Relaxed point defects in TaTi4O12Cu3 (P63/mcm)

Each is one defect in a periodic cell, named by the atoms that it adds and removes. Nearby atoms may have rearranged, and its site needn't be the most stable one. Unless it was free, the lattice is the bulk crystal's, which may come from another functional.

Ta in place of one O atom (Cu18O71Ta7Ti24, charge +2, atomic moments summing to 0.9 μB), loosely relaxed in r2SCAN:
120
Lattice="7.6275 4.4037 0 0 8.8074 0 0 0 20.2438" pbc="T T T"
O 1.769 2.991 1.109
O 4.216 4.422 1.148
O 6.786 5.847 1.125
O 1.724 5.858 1.108
O 1.629 8.793 1.143
O 6.786 11.767 1.13
O 6.637 8.81 1.235
O 4.318 7.496 1.261
O 4.332 10.094 1.29
Ti 5.097 5.791 2.146
Ti 0.096 5.869 2.117
Ti 0.161 2.849 2.15
Ti 5.056 3.01 2.226
Ti 2.446 7.36 2.265
Ti 2.472 10.233 2.269
Ta 4.972 8.773 2.81
O 0.606 4.397 3.218
O 0.896 1.607 3.34
O 3.511 2.743 3.265
O 5.724 4.424 3.269
O 3.561 6.201 3.27
O 0.882 7.142 3.284
O 6.024 7.19 3.273
O 5.994 10.418 3.282
Cu 0.673 4.4 5.046
Cu 3.52 8.835 4.985
Cu 0.836 1.338 5.131
Cu 3.429 2.713 5.095
Cu 6.011 4.407 5.095
Cu 3.454 6.151 5.096
Cu 0.845 7.385 5.096
Cu 5.765 7.496 5.159
Cu 5.722 10.076 5.163
O 0.939 1.653 6.913
O 3.495 2.731 6.902
O 0.571 4.401 6.861
O 5.69 4.406 6.889
O 3.5 6.08 6.9
O 0.946 7.141 6.893
O 6.048 7.121 6.923
O 3.081 8.807 6.858
O 6.048 10.498 6.912
Ti 0.002 5.871 7.95
Ti 2.538 7.353 7.942
Ti 2.541 10.264 7.944
Ti 0.001 2.932 7.957
Ti 5.086 2.939 7.954
Ti 5.081 5.866 7.961
O 1.707 2.973 9.004
O 4.196 4.404 9.014
O 1.706 5.833 8.998
O 6.791 5.838 9.021
O 4.244 7.382 9.007
O 1.655 8.805 9.029
O 6.74 8.81 9.015
O 4.247 10.233 9.002
O 6.793 11.778 9.016
Ta 2.534 4.405 10.126
Ta 0.001 8.806 10.129
Ta 5.083 8.807 10.125
O 0.879 4.403 11.25
O 0.829 1.437 11.26
O 3.369 2.966 11.254
O 5.963 4.403 11.256
O 3.371 5.842 11.251
O 0.829 7.369 11.262
O 5.911 7.372 11.258
O 3.425 8.808 11.257
O 5.911 10.244 11.256
Ti 2.543 1.469 12.307
Ti 5.082 2.937 12.301
Ti 5.082 5.872 12.301
Ti 2.543 7.34 12.307
Ti 7.625 7.338 12.306
Ti 7.624 10.277 12.305
O 1.583 2.744 13.359
O 4.458 4.404 13.354
O 1.584 6.062 13.358
O 6.666 6.065 13.36
O 4.123 7.14 13.368
O 1.925 8.807 13.363
O 7.01 8.807 13.364
O 4.123 10.475 13.369
O 6.667 11.55 13.357
Cu 1.72 2.979 15.148
Cu 4.194 4.413 15.143
Cu 1.725 5.831 15.147
Cu 6.78 11.753 15.149
Cu 6.778 5.874 15.156
Cu 4.255 7.36 15.164
Cu 1.726 8.812 15.16
Cu 6.785 8.805 15.163
Cu 4.258 10.26 15.167
O 1.615 2.773 16.973
O 4.431 4.412 16.964
O 1.62 6.035 16.972
O 6.685 6.047 16.978
O 4.147 7.171 16.991
O 1.921 8.81 16.982
O 6.997 8.804 16.987
O 4.148 10.45 16.994
O 6.687 11.574 16.969
Ti 2.539 1.476 17.984
Ti 0.027 2.907 17.976
Ti 5.091 2.968 17.972
Ti 0.02 5.883 17.951
Ti 5.089 5.854 17.989
Ti 2.546 7.328 17.986
O 0.836 1.431 19.098
O 3.396 2.974 19.116
O 0.888 4.408 19.115
O 5.968 4.405 19.094
O 3.398 5.855 19.122
O 0.831 7.378 19.087
O 5.933 7.369 19.104
O 3.429 8.812 19.126
O 5.936 10.259 19.101
Ta 5.111 8.818 20.028
Ta 2.527 4.399 20.148
Ta 0.008 8.78 20.215

Ta in place of one O atom (Cu18O71Ta7Ti24, charge +4, atomic moments summing to 0.8 μB), loosely relaxed in r2SCAN:
120
Lattice="7.6275 4.4037 0 0 8.8074 0 0 0 20.2438" pbc="T T T"
O 1.73 2.945 1.138
O 1.732 5.865 1.136
O 4.206 4.405 1.173
O 6.772 5.864 1.162
O 1.653 8.807 1.22
O 6.77 11.754 1.157
O 4.326 7.531 1.318
O 6.623 8.814 1.256
O 4.322 10.091 1.313
Ti 0.097 2.931 2.137
Ti 0.099 5.886 2.122
Ti 5.085 3.023 2.166
Ti 5.085 5.787 2.169
Ti 2.436 1.487 2.257
Ti 2.438 7.324 2.267
Ta 4.963 8.81 2.845
O 0.605 4.406 3.226
O 0.895 1.673 3.291
O 3.55 2.63 3.279
O 5.696 4.404 3.279
O 3.546 6.162 3.276
O 0.889 7.138 3.293
O 6.01 7.228 3.316
O 6.015 10.396 3.307
Cu 3.356 8.795 4.907
Cu 0.874 1.425 5.103
Cu 3.454 2.74 5.101
Cu 0.736 4.408 5.061
Cu 5.884 4.39 5.109
Cu 3.446 6.063 5.1
Cu 0.861 7.38 5.105
Cu 5.808 7.459 5.176
Cu 5.875 10.199 5.164
O 3.09 8.806 6.797
O 0.951 1.67 6.888
O 3.514 2.733 6.897
O 0.585 4.403 6.866
O 5.694 4.4 6.902
O 3.514 6.073 6.896
O 0.949 7.137 6.891
O 6.044 7.132 6.925
O 6.045 10.477 6.926
Ti 2.55 7.348 7.93
Ti 2.55 10.264 7.928
Ti 0.013 2.936 7.97
Ti 5.089 2.938 7.992
Ti 0.015 5.865 7.975
Ti 5.089 5.862 7.989
O 1.719 2.965 8.992
O 4.209 4.401 9.019
O 1.721 5.837 8.99
O 6.802 5.838 9.008
O 4.246 7.38 8.997
O 1.669 8.806 9
O 6.756 8.805 9.015
O 4.247 10.228 8.995
O 6.801 11.77 9.012
Ta 2.533 4.4 10.137
Ta 0.023 8.806 10.133
Ta 5.085 8.804 10.134
O 0.888 4.4 11.246
O 5.978 4.4 11.25
O 3.378 5.836 11.25
O 0.839 1.434 11.252
O 3.378 2.964 11.251
O 0.839 7.367 11.254
O 5.918 7.368 11.252
O 3.434 8.803 11.255
O 5.918 10.24 11.251
Ti 0 2.93 12.305
Ti 0 5.873 12.304
Ti 5.088 5.867 12.293
Ti 2.549 7.336 12.306
Ti 2.55 10.274 12.306
Ti 5.088 11.744 12.292
O 1.588 2.739 13.358
O 4.473 4.4 13.356
O 1.589 6.06 13.359
O 6.676 6.06 13.356
O 4.131 7.134 13.365
O 1.93 8.804 13.361
O 7.016 8.804 13.363
O 4.132 10.473 13.367
O 6.675 11.546 13.356
Cu 1.722 2.982 15.144
Cu 4.19 4.404 15.14
Cu 1.724 5.823 15.146
Cu 6.798 5.839 15.146
Cu 1.669 8.808 15.147
Cu 6.797 11.776 15.143
Cu 4.26 7.357 15.157
Cu 6.757 8.807 15.154
Cu 4.261 10.256 15.16
O 1.609 2.786 16.976
O 4.414 4.406 16.969
O 1.61 6.025 16.978
O 6.687 6.033 16.973
O 4.142 7.176 16.99
O 1.888 8.809 16.974
O 6.974 8.81 16.985
O 4.144 10.441 16.993
O 6.687 11.586 16.971
Ti 0.009 2.922 17.944
Ti 0.01 5.891 17.944
Ti 2.53 1.475 17.954
Ti 5.088 2.958 17.953
Ti 5.087 5.855 17.953
Ti 2.53 7.337 17.955
O 0.828 1.425 19.115
O 3.383 2.973 19.129
O 0.877 4.404 19.136
O 5.981 4.404 19.117
O 3.386 5.84 19.132
O 0.825 7.389 19.113
O 5.918 7.365 19.111
O 3.41 8.808 19.127
O 5.922 10.255 19.112
Ta 5.086 8.812 20.001
Ta 2.527 4.407 20.096
Ta 0.003 0.006 20.172

Ta in place of one O atom (Cu18O71Ta7Ti24, charge +6, atomic moments summing to 0.6 μB), loosely relaxed in r2SCAN:
120
Lattice="7.6275 4.4037 0 0 8.8074 0 0 0 20.2438" pbc="T T T"
Ta 2.542 4.693 0.035
Ta 5.3 8.653 0.034
O 4.197 4.395 1.104
O 6.862 5.799 1.091
O 4.254 7.384 1.148
O 6.798 11.764 1.142
O 1.82 2.877 1.181
O 1.743 5.945 1.176
O 6.8 8.79 1.15
O 4.136 10.189 1.17
Ti 5.191 5.851 2.191
Ti 0.028 2.931 2.326
Ti 5.102 3.001 2.3
Ti 0.013 5.922 2.386
Ti 2.702 7.234 2.449
Ti 2.614 1.518 2.845
O 5.82 4.418 3.247
O 6.058 7.158 3.246
O 0.714 4.401 3.267
O 3.586 5.942 3.303
O 0.988 7.256 3.262
O 6.014 10.446 3.27
O 0.862 1.56 3.356
O 3.569 2.973 3.4
O 3.339 8.739 3.385
Cu 0.889 4.426 5.11
Cu 6.001 4.403 5.098
Cu 3.424 5.818 5.123
Cu 5.962 7.34 5.085
Cu 0.867 7.385 5.109
Cu 5.96 10.235 5.107
Cu 0.79 1.368 5.184
Cu 3.419 3.076 5.209
Cu 3.452 8.794 5.209
O 0.976 1.642 6.942
O 0.622 4.393 6.887
O 5.68 4.388 6.87
O 3.5 6.075 6.896
O 0.972 7.139 6.889
O 6.061 7.121 6.869
O 6.043 10.468 6.889
O 3.482 2.735 6.958
O 3.177 8.815 6.968
Ti 0.005 5.868 7.947
Ti 0.005 2.926 7.963
Ti 5.092 5.867 7.964
Ti 2.548 7.332 7.989
Ti 2.547 10.27 8.038
Ti 5.092 11.737 7.976
O 1.696 2.968 9.027
O 4.207 4.408 9.003
O 1.705 5.836 9.002
O 6.791 5.825 8.992
O 4.271 7.352 9.003
O 1.661 8.788 9.035
O 6.752 8.8 8.997
O 4.273 10.243 9.026
O 6.798 11.763 8.998
Ta 2.544 4.413 10.124
Ta 5.113 8.793 10.124
Ta 7.616 13.194 10.127
O 0.817 1.438 11.225
O 3.387 2.963 11.219
O 5.965 4.397 11.245
O 3.429 8.78 11.22
O 0.886 4.408 11.263
O 3.377 5.837 11.252
O 0.823 7.349 11.258
O 5.926 7.357 11.255
O 5.941 10.226 11.253
Ti 2.546 10.267 12.201
Ti 0.002 2.929 12.29
Ti 0.008 5.862 12.295
Ti 5.087 5.866 12.284
Ti 2.544 7.335 12.282
Ti 5.087 11.735 12.274
O 1.61 2.725 13.302
O 4.469 4.388 13.347
O 1.919 8.821 13.296
O 4.123 10.438 13.283
O 1.582 6.09 13.403
O 6.671 6.056 13.361
O 4.128 7.137 13.354
O 7.041 8.791 13.399
O 6.654 11.528 13.369
Cu 1.502 8.74 15.031
Cu 4.298 10.132 15.031
Cu 1.667 2.991 15.063
Cu 4.179 4.403 15.119
Cu 6.757 5.829 15.141
Cu 4.236 7.355 15.13
Cu 6.782 11.694 15.149
Cu 1.67 5.81 15.185
Cu 6.765 8.795 15.182
O 1.666 8.654 16.847
O 4.208 10.308 16.844
O 1.536 2.849 16.884
O 4.345 4.343 16.945
O 1.538 5.977 17.028
O 6.708 6.017 16.985
O 4.062 7.229 16.961
O 6.947 8.79 17.03
O 6.678 11.523 16.988
Ti 2.468 10.18 17.369
Ti 5.029 5.875 17.781
Ti 5.069 11.652 17.852
Ti 2.436 7.276 17.951
Ti 7.606 7.376 17.981
Ti 7.581 10.242 18.096
O 5.804 4.362 19.039
O 3.286 2.916 19.083
O 3.367 5.886 19.083
O 5.907 7.307 19.097
O 3.303 8.881 19.139
O 5.834 10.206 19.128
O 0.918 1.315 19.181
O 0.898 4.369 19.177
O 0.792 7.385 19.159
Ta 7.278 4.293 20.118
Ta 2.608 1.554 20.194

Ta in place of one Cu atom (Cu17O72Ta7Ti24, charge +4), loosely relaxed in r2SCAN:
120
Lattice="7.6275 4.4037 0 0 8.8074 0 0 0 20.2438" pbc="T T T"
O 1.712 2.943 1.141
O 4.187 4.399 1.148
O 1.708 5.855 1.145
O 6.751 8.804 1.138
O 6.783 5.846 1.163
O 4.232 7.388 1.178
O 1.685 8.805 1.208
O 4.232 10.224 1.181
O 6.782 11.763 1.163
Ti 2.476 1.55 2.123
Ti 5.073 2.955 2.149
Ti 2.475 7.251 2.134
Ti 5.063 5.856 2.156
Ti 7.593 7.35 2.189
Ti 7.588 10.253 2.191
O 0.97 1.671 3.258
O 3.505 2.708 3.273
O 0.597 4.401 3.253
O 5.671 4.4 3.256
O 3.505 6.091 3.265
O 0.964 7.132 3.257
O 6.01 7.178 3.27
O 5.997 10.424 3.274
O 3.201 8.794 3.595
Cu 0.842 1.543 5.061
Cu 3.506 2.768 5.06
Cu 0.741 4.404 5.06
Cu 5.88 4.414 5.061
Cu 3.491 6.041 5.06
Cu 6.123 7.122 5.06
Cu 0.881 7.28 5.06
Ta 4.251 8.938 5.064
Cu 6.226 10.591 5.06
O 3.197 8.794 6.532
O 3.503 2.708 6.848
O 5.994 10.422 6.846
O 0.967 1.672 6.864
O 0.594 4.401 6.868
O 5.668 4.4 6.866
O 3.503 6.092 6.855
O 0.962 7.132 6.864
O 6.007 7.179 6.851
Ti 7.588 7.352 7.934
Ti 7.588 10.255 7.927
Ti 2.471 1.551 7.998
Ti 5.069 2.953 7.975
Ti 5.061 5.854 7.963
Ti 2.475 7.252 7.989
O 4.229 7.388 8.943
O 1.682 8.805 8.914
O 4.23 10.224 8.941
O 1.709 2.944 8.981
O 4.185 4.399 8.973
O 6.78 5.847 8.958
O 1.706 5.855 8.977
O 6.748 8.805 8.983
O 6.78 11.763 8.957
Ta 2.543 4.409 10.219
Ta 7.611 4.406 10.153
Ta 5.055 8.806 10.157
O 0.825 1.423 11.223
O 3.361 2.977 11.242
O 0.88 4.4 11.224
O 5.978 4.4 11.224
O 3.365 5.83 11.238
O 0.822 7.38 11.227
O 5.895 7.377 11.24
O 3.417 8.804 11.237
O 5.897 10.236 11.235
Ti 2.527 1.464 12.346
Ti 5.085 5.878 12.349
Ti 2.523 7.346 12.348
Ti 7.611 7.337 12.333
Ti 7.611 10.28 12.331
Ti 5.083 11.738 12.345
O 1.573 2.747 13.361
O 4.454 4.402 13.364
O 1.573 6.056 13.359
O 6.671 6.053 13.363
O 4.117 7.149 13.364
O 1.893 8.807 13.368
O 6.996 8.806 13.36
O 4.119 10.462 13.363
O 6.668 11.556 13.364
Cu 1.676 2.939 15.183
Cu 4.233 4.403 15.183
Cu 6.789 5.847 15.183
Cu 1.68 5.86 15.183
Cu 4.216 7.328 15.183
Cu 1.653 8.81 15.183
Cu 6.796 8.808 15.183
Cu 4.219 10.283 15.183
Cu 6.78 11.757 15.183
O 1.574 2.747 17.005
O 4.456 4.402 17.003
O 1.575 6.056 17.006
O 6.673 6.053 17.002
O 4.12 7.149 17.001
O 1.894 8.807 16.997
O 6.998 8.806 17.006
O 4.121 10.462 17.003
O 6.67 11.556 17.002
Ti 2.529 1.464 18.019
Ti 5.087 5.877 18.017
Ti 2.525 7.346 18.017
Ti 7.613 7.337 18.033
Ti 7.613 10.28 18.035
Ti 5.085 11.738 18.022
O 0.827 1.423 19.143
O 3.364 2.976 19.123
O 0.883 4.4 19.142
O 5.98 4.4 19.141
O 3.367 5.83 19.127
O 0.825 7.38 19.138
O 5.897 7.377 19.126
O 3.419 8.804 19.128
O 5.899 10.236 19.131
Ta 2.545 4.408 20.147
Ta 7.614 4.406 20.212
Ta 5.056 8.806 20.209

Ta in place of one Cu atom (Cu17O72Ta7Ti24, charge +3, atomic moments summing to 0.9 μB), loosely relaxed in r2SCAN:
120
Lattice="7.6275 4.4037 0 0 8.8074 0 0 0 20.2438" pbc="T T T"
O 1.715 2.943 1.133
O 4.195 4.401 1.131
O 6.791 5.842 1.143
O 1.709 5.855 1.142
O 6.748 8.805 1.129
O 6.787 11.765 1.15
O 4.233 7.393 1.173
O 1.678 8.804 1.193
O 4.235 10.218 1.173
Ti 2.482 1.548 2.139
Ti 2.477 7.258 2.147
Ti 5.061 2.957 2.16
Ti 5.063 5.865 2.173
Ti 7.596 7.347 2.177
Ti 7.586 10.253 2.19
O 3.493 2.744 3.244
O 0.592 4.401 3.247
O 5.684 4.4 3.25
O 3.497 6.071 3.247
O 0.966 1.673 3.251
O 0.956 7.132 3.253
O 6.026 7.161 3.254
O 5.997 10.429 3.267
O 3.169 8.799 3.552
Cu 0.857 1.569 5.061
Cu 3.491 2.825 5.06
Cu 0.757 4.403 5.061
Cu 5.877 4.414 5.061
Cu 3.489 6.019 5.06
Cu 6.1 7.126 5.06
Cu 0.882 7.266 5.06
Ta 4.194 8.939 5.063
Cu 6.202 10.583 5.06
O 3.165 8.799 6.573
O 0.962 1.674 6.87
O 3.49 2.743 6.877
O 0.59 4.4 6.874
O 5.682 4.4 6.872
O 3.494 6.071 6.874
O 0.953 7.132 6.868
O 6.023 7.162 6.867
O 5.993 10.428 6.853
Ti 5.061 5.863 7.946
Ti 7.592 7.348 7.945
Ti 7.584 10.255 7.929
Ti 2.477 1.548 7.982
Ti 5.057 2.956 7.962
Ti 2.476 7.258 7.976
O 4.23 7.393 8.949
O 1.675 8.804 8.928
O 4.233 10.219 8.948
O 1.711 2.943 8.989
O 4.193 4.401 8.99
O 6.788 5.842 8.978
O 1.706 5.855 8.98
O 6.745 8.806 8.993
O 6.784 11.765 8.971
Ta 7.613 4.402 10.138
Ta 2.552 4.408 10.204
Ta 5.051 8.807 10.151
O 0.828 1.423 11.232
O 3.363 2.976 11.246
O 0.883 4.399 11.226
O 5.978 4.398 11.234
O 3.366 5.83 11.242
O 0.827 7.375 11.235
O 5.897 7.375 11.243
O 3.418 8.804 11.243
O 5.899 10.236 11.239
Ti 2.526 1.465 12.343
Ti 5.089 5.876 12.343
Ti 2.523 7.343 12.346
Ti 7.615 7.336 12.324
Ti 7.615 10.278 12.323
Ti 5.086 11.738 12.34
O 1.574 2.745 13.362
O 4.458 4.402 13.365
O 1.576 6.054 13.362
O 6.671 6.056 13.364
O 4.119 7.145 13.365
O 1.897 8.806 13.37
O 7.003 8.804 13.361
O 4.119 10.463 13.364
O 6.669 11.55 13.365
Cu 1.675 2.938 15.183
Cu 4.242 4.403 15.183
Cu 1.68 5.854 15.183
Cu 6.786 5.856 15.183
Cu 4.216 7.322 15.183
Cu 1.658 8.808 15.183
Cu 6.809 8.806 15.183
Cu 4.218 10.286 15.183
Cu 6.777 11.743 15.183
O 1.576 2.746 17.003
O 4.46 4.402 17.001
O 1.578 6.054 17.004
O 6.674 6.056 17.001
O 4.121 7.145 17
O 1.899 8.806 16.995
O 7.005 8.804 17.006
O 4.121 10.464 17.002
O 6.671 11.55 17.001
Ti 2.528 1.465 18.022
Ti 5.091 5.876 18.023
Ti 2.525 7.343 18.019
Ti 7.616 7.336 18.042
Ti 7.617 10.278 18.042
Ti 5.088 11.738 18.026
O 0.83 1.423 19.133
O 3.365 2.976 19.12
O 0.886 4.399 19.14
O 5.981 4.399 19.132
O 3.368 5.831 19.124
O 0.829 7.375 19.13
O 5.899 7.375 19.123
O 3.42 8.804 19.123
O 5.901 10.236 19.127
Ta 2.554 4.408 20.162
Ta 7.616 4.403 20.227
Ta 5.052 8.807 20.215

Ta in place of one Ti atom (Cu18O72Ta7Ti23, charge +1), loosely relaxed in r2SCAN:
120
Lattice="7.6275 4.4037 0 0 8.8074 0 0 0 20.2438" pbc="T T T"
O 1.708 2.965 1.127
O 4.19 4.403 1.122
O 1.706 5.839 1.133
O 6.789 5.844 1.129
O 4.254 7.369 1.131
O 1.656 8.814 1.128
O 6.744 8.809 1.123
O 4.256 10.238 1.129
O 6.799 11.785 1.127
Ti 5.08 2.935 2.214
Ti 5.015 5.833 2.207
Ti 0.003 5.957 2.213
Ti 2.544 7.342 2.179
Ta 7.62 7.348 2.181
Ti 2.597 10.238 2.212
O 6.044 10.474 3.25
O 0.978 1.652 3.272
O 3.499 2.74 3.25
O 0.617 4.435 3.275
O 5.696 4.404 3.251
O 3.472 6.058 3.253
O 6.017 7.133 3.273
O 0.96 7.179 3.256
O 3.184 8.792 3.253
Cu 0.891 1.462 5.098
Cu 3.404 2.914 5.073
Cu 0.818 4.441 5.1
Cu 5.896 4.405 5.072
Cu 3.395 5.896 5.077
Cu 0.869 7.344 5.08
Cu 5.903 7.305 5.1
Cu 3.369 8.791 5.076
Cu 5.951 10.298 5.072
O 0.956 1.662 6.9
O 3.5 2.74 6.883
O 0.619 4.404 6.902
O 5.698 4.406 6.882
O 3.501 6.069 6.887
O 0.958 7.146 6.889
O 6.041 7.149 6.902
O 3.158 8.808 6.886
O 6.047 10.474 6.883
Ti 2.544 1.468 7.939
Ti 5.084 2.935 7.932
Ti 5.082 5.869 7.941
Ti 2.542 7.339 7.938
Ti 7.626 7.339 7.946
Ti 7.626 10.278 7.941
O 1.714 2.968 9.002
O 4.198 4.402 9.002
O 1.713 5.839 8.998
O 6.795 5.836 9
O 4.253 7.373 9.001
O 1.657 8.808 9.003
O 6.741 8.811 9.007
O 4.258 10.242 8.995
O 6.794 11.779 8.998
Ta 0 -0.001 10.124
Ta 2.542 4.403 10.124
Ta 5.083 8.808 10.124
O 0.829 1.434 11.245
O 3.372 2.97 11.25
O 0.884 4.402 11.241
O 5.97 4.401 11.244
O 3.374 5.837 11.245
O 0.827 7.372 11.247
O 5.913 7.373 11.248
O 3.426 8.808 11.241
O 5.913 10.242 11.248
Ti 2.543 1.469 12.307
Ti 5.085 2.935 12.311
Ti 5.086 5.871 12.307
Ti 2.542 7.339 12.304
Ti 7.627 7.339 12.307
Ti 7.626 10.275 12.307
O 1.582 2.738 13.357
O 4.469 4.404 13.36
O 1.584 6.065 13.352
O 6.668 6.066 13.358
O 4.125 7.143 13.352
O 1.924 8.806 13.352
O 7.01 8.806 13.356
O 4.124 10.47 13.361
O 6.667 11.544 13.36
Cu 1.674 2.921 15.166
Cu 4.266 4.406 15.169
Cu 1.681 5.881 15.16
Cu 6.77 5.887 15.168
Cu 4.225 7.323 15.16
Cu 1.718 8.814 15.158
Cu 6.806 8.806 15.165
Cu 4.224 10.292 15.172
Cu 6.762 11.726 15.17
O 1.581 2.75 16.987
O 4.46 4.405 16.99
O 1.583 6.052 16.981
O 6.673 6.059 16.989
O 4.134 7.153 16.98
O 1.909 8.814 16.978
O 6.997 8.805 16.986
O 4.127 10.464 16.992
O 6.668 11.553 16.99
Ti 2.538 1.481 18.014
Ti 5.082 2.938 18.026
Ti 5.094 5.871 18.018
Ti 2.541 7.341 17.978
Ti 7.624 7.341 18.028
Ti 7.617 10.269 18.013
O 0.826 1.434 19.111
O 3.364 2.975 19.106
O 0.884 4.401 19.116
O 5.972 4.406 19.114
O 3.366 5.84 19.103
O 0.829 7.378 19.1
O 5.911 7.377 19.109
O 3.423 8.803 19.108
O 5.912 10.235 19.11
Ta 2.549 4.434 20.192
Ta 0.015 8.785 20.192
Ta 5.05 8.811 20.192
